Relaxed structures from a DFT study of these cases:
- trichloro(cyclopentadienyl)hafnium adsorbed on a full inhibitor layer of butanethiol (bound by BuSH → C4H9* + S* + ½ H2; 2.7 per nm²) on bare W(110)
- the reaction [S]* + HfCpCl3 → Cl* + [S]Hf(C5H5)Cl2* (HfCpCl3 = trichloro(cyclopentadienyl)hafnium) at a full inhibitor layer of butanethiol (bound by BuSH → C4H9* + S* + ½ H2; 2.7 per nm²) on bare W(110)
- the reaction HfCpCl3 → C5H4Cl3Hf* + H* (by C-H scission; HfCpCl3 = trichloro(cyclopentadienyl)hafnium) at a full inhibitor layer of butanethiol (bound by BuSH → C4H9* + S* + ½ H2; 2.7 per nm²) on bare W(110)
- the reaction HfCpCl3 → Hf(C5H5)Cl2* + Cl* (HfCpCl3 = trichloro(cyclopentadienyl)hafnium) at a full inhibitor layer of butanethiol (bound by BuSH → C4H9* + S* + ½ H2; 2.7 per nm²) on bare W(110)
- trichloro(cyclopentadienyl)hafnium adsorbed on a full inhibitor layer of butanethiol (bound by BuSH → C4H9* + S* + ½ H2; 2.7 per nm²), less one molecule per cell, on bare W(110)
- the reaction HfCpCl3 → Hf(C5H5)Cl2* + Cl* (HfCpCl3 = trichloro(cyclopentadienyl)hafnium) at a full inhibitor layer of butanethiol (bound by BuSH → C4H9* + S* + ½ H2; 2.7 per nm²), less one molecule per cell, on bare W(110)

They can include metastable forms and reference structures, such as a clean host or a free molecule. Learned potentials proposed many of the starting structures, and made any amorphous part.

A slab (C17Cl3H32HfS3W84), relaxed in r2SCAN+rVV10 with the first 42 atoms held:
140
Lattice="12.9382 0 0 -5.9863 11.47 0 0 0 27.5" pbc="T T F"
W 3.862 0.273 6
W 11.586 0.819 6
W 6.373 1.365 6
W 1.159 1.912 6
W 8.883 2.458 6
W 3.669 3.004 6
W -1.545 3.55 6
W 6.179 4.096 6
W 0.965 4.643 6
W 8.69 5.189 6
W 3.476 5.735 6
W -1.738 6.281 6
W 5.986 6.827 6
W 0.772 7.374 6
W 8.497 7.92 6
W 3.283 8.466 6
W -1.931 9.012 6
W 5.793 9.558 6
W 0.579 10.104 6
W -4.635 10.651 6
W 3.09 11.197 6
W 0 0 8.235
W 7.724 0.546 8.235
W 2.51 1.092 8.235
W 10.235 1.639 8.235
W 5.021 2.185 8.235
W -0.193 2.731 8.235
W 7.531 3.277 8.235
W 2.317 3.823 8.235
W 10.042 4.37 8.235
W 4.828 4.916 8.235
W -0.386 5.462 8.235
W 7.338 6.008 8.235
W 2.124 6.554 8.235
W -3.09 7.101 8.235
W 4.635 7.647 8.235
W -0.579 8.193 8.235
W 7.145 8.739 8.235
W 1.931 9.285 8.235
W -3.283 9.832 8.235
W 4.441 10.378 8.235
W -0.772 10.924 8.235
W -1.524 3.531 10.42
W 5.966 6.84 10.447
W 0.568 10.118 10.448
W 3.881 0.256 10.474
W 11.588 0.817 10.466
W 6.385 1.37 10.464
W 1.167 1.903 10.47
W 8.888 2.457 10.472
W 3.668 3 10.474
W 6.191 4.119 10.494
W 0.971 4.634 10.462
W 8.691 5.193 10.478
W 3.475 5.742 10.509
W -1.747 6.28 10.504
W 0.764 7.364 10.491
W 8.491 7.915 10.482
W 3.269 8.467 10.462
W -1.945 9.005 10.509
W 5.782 9.559 10.461
W -4.628 10.651 10.479
W 3.088 11.199 10.469
W 7.783 0.495 12.602
W 2.552 1.086 12.645
W 5.089 2.194 12.608
W -0.173 2.731 12.631
W 10.097 4.263 12.584
W -0.58 8.269 12.647
W 7.116 8.752 12.605
W 1.912 9.246 12.618
W 4.455 10.401 12.626
W 10.272 1.619 12.704
W 7.556 3.334 12.681
W 2.36 3.856 12.683
W 4.754 4.87 12.664
W -0.412 5.445 12.665
W 7.24 6.103 12.667
W 2.099 6.564 12.7
W -3.15 7.029 12.747
W 4.624 7.71 12.721
W -3.328 9.833 12.736
W -0.769 10.924 12.735
W -5.962 11.453 12.652
S 8.739 5.129 14.332
C 9.426 0.364 14.396
S -1.337 6.879 14.414
C 2.814 7.936 14.394
C -5.096 9.964 14.369
S 1.45 2.365 14.451
H 10.623 2.254 14.615
Cl 5.571 6.159 14.647
H 2.293 8.924 14.632
H 8.334 0.235 14.661
H 1.541 6.139 14.731
H 3.851 8.169 14.741
H 7.139 9.136 14.691
H -2.873 9.737 14.733
H -5.678 10.895 14.663
H 3.899 10.852 14.709
Cl 6.355 2.746 14.879
C 10.017 1.487 15.234
Hf 3.841 2.206 15.24
C 2.215 6.86 15.296
C -3.871 9.885 15.273
Cl -0.949 11.364 15.305
H 9.211 2.111 15.631
H 3.019 6.23 15.683
H -4.039 7.803 15.759
H -3.716 10.847 15.769
H 11.791 0.483 15.882
H 0.627 8.113 16.014
C 10.978 1.063 16.334
C -3.945 8.753 16.295
H -0.84 2.914 16.413
C 1.376 7.436 16.437
H -1.815 8.616 16.661
H 1.999 4.246 16.771
H 4.643 4.726 16.936
H 0.822 6.628 16.924
H 8.071 8.883 16.874
H 10.448 0.39 17.018
H 2.771 9.008 16.994
C 11.533 2.264 17.087
C 2.761 3.539 17.061
C 4.148 3.79 17.148
C -2.743 8.721 17.226
H 1.588 1.674 17.402
C 2.543 2.175 17.394
H 10.726 2.859 17.522
C 2.242 8.169 17.454
C 4.786 2.587 17.552
C 3.794 1.596 17.703
H 5.846 2.447 17.689
H -2.676 9.642 17.811
H -0.744 1.957 17.9
H 2.991 7.502 17.889
H -2.811 7.883 17.922
H 3.969 0.567 17.976
H 1.634 8.57 18.266

A slab (C17Cl3H32HfS3W84), relaxed in r2SCAN+rVV10 with the first 42 atoms held:
140
Lattice="12.9382 0 0 -5.9863 11.47 0 0 0 27.5" pbc="T T F"
W 3.862 0.273 6
W 11.586 0.819 6
W 6.373 1.365 6
W 1.159 1.912 6
W 8.883 2.458 6
W 3.669 3.004 6
W -1.545 3.55 6
W 6.179 4.096 6
W 0.965 4.643 6
W 8.69 5.189 6
W 3.476 5.735 6
W -1.738 6.281 6
W 5.986 6.827 6
W 0.772 7.374 6
W 8.497 7.92 6
W 3.283 8.466 6
W -1.931 9.012 6
W 5.793 9.558 6
W 0.579 10.104 6
W -4.635 10.651 6
W 3.09 11.197 6
W 0 0 8.235
W 7.724 0.546 8.235
W 2.51 1.092 8.235
W 10.235 1.639 8.235
W 5.021 2.185 8.235
W -0.193 2.731 8.235
W 7.531 3.277 8.235
W 2.317 3.823 8.235
W 10.042 4.37 8.235
W 4.828 4.916 8.235
W -0.386 5.462 8.235
W 7.338 6.008 8.235
W 2.124 6.554 8.235
W -3.09 7.101 8.235
W 4.635 7.647 8.235
W -0.579 8.193 8.235
W 7.145 8.739 8.235
W 1.931 9.285 8.235
W -3.283 9.832 8.235
W 4.441 10.378 8.235
W -0.772 10.924 8.235
W -1.524 3.531 10.419
W 5.966 6.84 10.446
W 0.568 10.118 10.448
W 3.882 0.255 10.474
W 11.588 0.817 10.467
W 6.385 1.37 10.465
W 1.166 1.902 10.468
W 8.887 2.457 10.472
W 3.667 3 10.473
W 6.191 4.118 10.494
W 0.97 4.635 10.462
W 8.691 5.192 10.478
W 3.474 5.741 10.511
W -1.748 6.28 10.504
W 0.764 7.364 10.492
W 8.491 7.915 10.482
W 3.268 8.467 10.463
W -1.945 9.005 10.51
W 5.783 9.56 10.462
W -4.628 10.651 10.479
W 3.088 11.199 10.47
W 7.783 0.493 12.603
W 2.553 1.086 12.645
W 5.089 2.193 12.61
W -0.173 2.734 12.631
W 10.096 4.262 12.584
W -0.579 8.269 12.648
W 7.116 8.751 12.606
W 1.911 9.246 12.619
W 4.455 10.4 12.627
W 10.273 1.619 12.703
W 7.556 3.333 12.683
W 2.357 3.852 12.683
W 4.754 4.869 12.663
W -0.413 5.444 12.665
W 7.241 6.103 12.667
W 2.099 6.564 12.702
W -3.15 7.028 12.747
W 4.626 7.71 12.721
W -3.328 9.833 12.737
W -0.768 10.924 12.737
W -5.961 11.455 12.653
S 8.739 5.13 14.332
C 9.428 0.363 14.394
S -1.338 6.879 14.414
C 2.815 7.936 14.395
C -5.095 9.966 14.368
S 1.445 2.36 14.452
H 10.629 2.249 14.618
Cl 5.57 6.155 14.647
H 2.291 8.922 14.636
H 8.336 0.232 14.661
H 1.543 6.133 14.717
H 3.851 8.168 14.744
H 7.14 9.136 14.687
H -2.873 9.734 14.735
H 3.901 10.849 14.706
H -5.679 10.895 14.663
Cl 6.36 2.745 14.88
C 10.019 1.484 15.235
Hf 3.839 2.206 15.239
C 2.216 6.853 15.288
C -3.871 9.888 15.273
Cl -0.953 11.364 15.308
H 9.213 2.109 15.63
H 3.02 6.221 15.672
H -4.053 7.808 15.765
H -3.715 10.851 15.765
H 11.789 0.475 15.888
H 0.63 8.105 16.014
C 10.975 1.055 16.338
C -3.951 8.759 16.298
H -0.834 2.9 16.432
C 1.373 7.417 16.431
H -1.823 8.601 16.663
H 2.04 4.284 16.761
H 4.694 4.705 16.934
H 0.81 6.605 16.902
H 8.066 8.897 16.877
H 10.44 0.38 17.016
H 2.775 8.972 17.02
C 11.528 2.252 17.098
C 2.786 3.561 17.055
C 4.177 3.781 17.147
C -2.749 8.722 17.228
H 1.569 1.725 17.399
C 2.536 2.204 17.392
H 10.718 2.85 17.524
C 2.236 8.13 17.464
C 4.787 2.564 17.555
C 3.772 1.596 17.705
H 5.844 2.4 17.694
H -2.67 9.647 17.805
H -0.762 1.94 17.919
H 2.977 7.451 17.895
H -2.826 7.891 17.931
H 3.922 0.564 17.981
H 1.625 8.523 18.278
